Relaxed structures: Pm-3m AuZn(110) on Pm-3m PdCu3(110)

4 cells of AuZn(110) on 3 of PdCu3(110), with [001] along [1-11]; the film is strained by +1.1% and +1.1% in the plane and −0.9% along its normal. The learned potential PET-MAD placed the film on the substrate, for up to three pairs of terminations. DFT then relaxed up to 6 Å on each side of the interface, with the rest of the substrate held and the rest of the film rigid, and the same atoms of each slab alone.

The interface (24 Au, 45 Cu, 15 Pd and 24 Zn atoms), relaxed in r2SCAN+rVV10:
108
Lattice="3.6652 5.1834 0 -7.3305 5.1834 0 0 0 38.4" pbc="T T F"
Cu -1.835 1.351 7.04
Cu -1.835 3.83 7.04
Cu 1.831 3.83 7.04
Cu -5.5 6.534 7.04
Cu -1.835 6.534 7.04
Cu -1.835 9.014 7.04
Pd -3.666 5.183 8.144
Pd -0.001 5.183 8.144
Pd 3.664 5.183 8.144
Cu -0.001 2.591 8.161
Cu -3.666 7.775 8.161
Cu -0.001 7.775 8.161
Cu -5.498 3.892 9.501
Cu -1.833 3.892 9.501
Cu 1.832 3.892 9.501
Cu -5.498 6.476 9.5
Cu -1.832 6.476 9.5
Cu 1.833 6.476 9.5
Cu 0 0 10.76
Pd -3.665 2.591 10.771
Pd 0.001 2.591 10.771
Cu -3.665 5.183 10.76
Cu 0 5.183 10.76
Pd -3.665 7.775 10.771
Cu -1.833 1.296 12.041
Cu -5.498 3.888 12.041
Cu -1.833 3.888 12.041
Cu 1.833 3.888 12.041
Cu -5.498 6.479 12.041
Cu -1.833 6.479 12.041
Pd 0 0 13.337
Cu -3.665 2.592 13.337
Cu 0 2.592 13.337
Pd -3.665 5.183 13.337
Pd 0 5.183 13.337
Cu -3.665 7.775 13.337
Cu -1.826 1.302 14.634
Cu -5.495 3.886 14.634
Cu -1.829 3.885 14.633
Cu 1.829 3.891 14.625
Cu -5.501 6.478 14.629
Cu -1.834 6.486 14.624
Pd -3.656 2.591 15.929
Pd 0.011 2.596 15.94
Cu -7.323 5.189 15.92
Cu -3.662 5.183 15.919
Cu -0.005 5.187 15.902
Pd -3.681 7.782 15.907
Cu -1.813 1.286 17.219
Cu -5.491 3.883 17.212
Cu -1.833 3.88 17.222
Cu 1.833 3.93 17.204
Cu -5.495 6.452 17.218
Cu -1.85 6.508 17.184
Cu -3.74 7.778 18.442
Cu -3.631 2.598 18.494
Cu 0.066 2.612 18.519
Pd -7.307 5.181 18.524
Pd -3.645 5.186 18.522
Pd -0.047 5.206 18.464
Zn 1.656 4.069 19.944
Zn -1.978 6.575 19.855
Au -1.667 3.827 20.244
Au -5.331 6.577 20.261
Zn -0.615 1.331 20.539
Zn -4.317 3.894 20.55
Au -3.2 8.806 20.743
Au 0.475 6.498 20.777
Au 0.464 2.622 22.518
Au -3.221 5.171 22.545
Zn -0.576 5.033 22.612
Au 2.23 5.032 22.6
Zn -5.95 5.224 22.624
Zn -2.241 2.657 22.732
Zn -4.246 7.575 22.711
Au -1.471 7.655 22.696
Zn -0.687 1.372 24.756
Zn 1.155 3.948 24.822
Zn -4.322 3.967 24.786
Zn -2.548 6.53 24.846
Au 0.23 6.554 24.806
Au -3.411 9.146 24.804
Au -1.578 3.976 24.903
Au -5.297 6.523 24.901
Zn -2.489 2.64 27.012
Au 0.26 2.64 27.012
Zn -6.154 5.231 27.012
Au -3.406 5.231 27.012
Zn -0.657 5.231 27.012
Au 2.092 5.231 27.012
Zn -4.322 7.823 27.012
Au -1.573 7.823 27.012
Zn -0.658 1.344 29.202
Zn -4.324 3.936 29.202
Au -1.571 3.938 29.17
Zn 1.174 3.936 29.202
Au -5.236 6.529 29.17
Zn -2.491 6.528 29.202
Au 0.262 6.529 29.17
Au -3.403 9.121 29.17
Zn -2.489 2.638 31.437
Au 0.261 2.636 31.356
Zn -6.154 5.23 31.437
Au -3.404 5.228 31.356
Zn -0.656 5.23 31.437
Au 2.094 5.228 31.356
Zn -4.321 7.822 31.437
Au -1.572 7.82 31.356

The strained slab of Pm-3m AuZn(110) alone (24 Au and 24 Zn atoms), relaxed in r2SCAN+rVV10:
48
Lattice="3.6652 5.1834 0 -7.3305 5.1834 0 0 0 25.6" pbc="T T F"
Zn -0.663 1.355 7.292
Zn -4.338 3.946 7.293
Zn 1.161 3.948 7.291
Zn -2.494 6.541 7.29
Au -1.586 3.945 7.358
Au -5.242 6.541 7.36
Au 0.253 6.544 7.359
Au -3.424 9.125 7.359
Zn -2.504 2.656 9.499
Au 0.248 2.653 9.543
Zn -6.169 5.245 9.49
Au -3.418 5.246 9.542
Zn -0.671 5.245 9.491
Au 2.078 5.247 9.544
Zn -4.337 7.838 9.503
Au -1.588 7.837 9.547
Zn -0.663 1.356 11.723
Zn -4.322 3.938 11.723
Au -1.577 3.947 11.7
Zn 1.174 3.937 11.723
Au -5.242 6.525 11.701
Zn -2.496 6.539 11.724
Au 0.255 6.528 11.699
Au -3.411 9.133 11.701
Zn -2.49 2.644 13.887
Au 0.259 2.644 13.887
Zn -6.155 5.236 13.887
Au -3.407 5.236 13.887
Zn -0.658 5.236 13.887
Au 2.091 5.236 13.887
Zn -4.323 7.828 13.887
Au -1.574 7.828 13.887
Au -1.572 3.942 16.046
Au -5.237 6.534 16.046
Au 0.261 6.534 16.046
Au -3.404 9.126 16.046
Zn -0.659 1.349 16.078
Zn -4.325 3.941 16.078
Zn 1.173 3.941 16.078
Zn -2.492 6.532 16.078
Au 0.26 2.641 18.232
Au -3.405 5.233 18.232
Au 2.093 5.233 18.232
Au -1.573 7.825 18.232
Zn -2.489 2.643 18.312
Zn -6.155 5.235 18.312
Zn -0.657 5.235 18.312
Zn -4.322 7.826 18.312

The interface (24 Au, 45 Cu, 15 Pd and 24 Zn atoms), relaxed in r2SCAN+rVV10:
108
Lattice="3.6652 5.1834 0 -7.3305 5.1834 0 0 0 38.4" pbc="T T F"
Pd -0.001 2.589 7.07
Cu -3.665 5.181 7.144
Cu 0 5.181 7.144
Pd -3.666 7.773 7.07
Pd 0 7.773 7.07
Cu -3.665 10.364 7.144
Cu -1.833 1.3 8.317
Cu -1.832 3.883 8.314
Cu 1.833 3.883 8.314
Cu -5.499 6.484 8.317
Cu -1.833 6.483 8.317
Cu -1.832 9.067 8.314
Pd 0 0 9.638
Cu -0.002 2.591 9.617
Pd -3.665 5.183 9.638
Pd 0 5.183 9.638
Cu -3.667 7.775 9.617
Cu -0.002 7.775 9.617
Cu -1.833 1.299 10.912
Cu -1.833 3.886 10.913
Cu 1.832 3.886 10.913
Cu -5.498 6.482 10.912
Cu -1.833 6.482 10.912
Cu -1.833 9.07 10.913
Cu 0 0 12.183
Pd -3.665 2.592 12.183
Pd 0 2.592 12.183
Cu -3.665 5.183 12.183
Cu 0 5.183 12.183
Pd -3.665 7.775 12.183
Cu -1.833 1.296 13.479
Cu -5.498 3.888 13.479
Cu -1.833 3.888 13.479
Cu 1.833 3.888 13.479
Cu -5.498 6.479 13.479
Cu -1.833 6.479 13.479
Cu -3.662 2.595 14.767
Cu 0.001 2.594 14.786
Pd -3.661 5.185 14.765
Pd 0.002 5.188 14.761
Pd 3.663 5.18 14.755
Cu -3.666 7.774 14.759
Cu -1.832 1.319 16.029
Cu -5.503 3.89 16.03
Cu -1.815 3.879 16.038
Cu 1.827 3.885 16.038
Cu -5.5 6.478 16.031
Cu -1.819 6.483 16.037
Cu -0.009 0.018 17.325
Cu 0.005 5.181 17.339
Pd -3.665 7.76 17.32
Pd -3.671 2.618 17.358
Pd 0.026 2.591 17.404
Cu -3.643 5.178 17.353
Cu -5.563 3.934 18.533
Cu -1.819 3.945 18.533
Cu -5.457 6.412 18.528
Cu 1.791 6.442 18.514
Cu 1.901 3.943 18.567
Cu -1.806 6.454 18.574
Zn 3.45 5.323 19.965
Zn -0.317 7.889 20.034
Au 0.128 5.177 20.126
Au -3.511 7.77 20.198
Zn 1.112 2.573 20.41
Zn -2.511 5.182 20.52
Au -1.446 2.548 20.688
Au -5.065 5.141 20.755
Au 2.19 4.057 22.257
Au -1.46 6.614 22.41
Au 0.322 1.277 22.615
Au -3.343 3.84 22.645
Zn -0.508 4.055 22.608
Zn 1.159 6.413 22.613
Zn -2.533 8.999 22.638
Zn -4.194 6.683 22.651
Au -1.483 2.638 24.731
Zn 1.286 2.673 24.674
Au -5.176 5.235 24.749
Zn 3.047 5.173 24.733
Zn -2.393 5.253 24.702
Au 0.344 5.208 24.84
Zn -0.6 7.78 24.779
Au -3.327 7.806 24.862
Au 0.335 1.328 26.952
Au -3.33 3.92 26.952
Zn -0.581 3.92 26.952
Au 2.168 3.92 26.952
Zn -4.247 6.511 26.952
Au -1.498 6.511 26.952
Zn 1.251 6.511 26.952
Zn -2.414 9.103 26.952
Au -1.495 2.626 29.11
Zn 1.249 2.624 29.143
Au -5.16 5.218 29.11
Zn -2.416 5.216 29.143
Au 0.337 5.218 29.11
Zn 3.082 5.216 29.143
Au -3.328 7.81 29.11
Zn -0.583 7.808 29.143
Au 0.336 1.325 31.297
Au -3.329 3.917 31.297
Au 2.169 3.917 31.297
Au -1.496 6.508 31.297
Zn -0.581 3.918 31.377
Zn -4.246 6.51 31.377
Zn 1.252 6.51 31.377
Zn -2.413 9.102 31.377
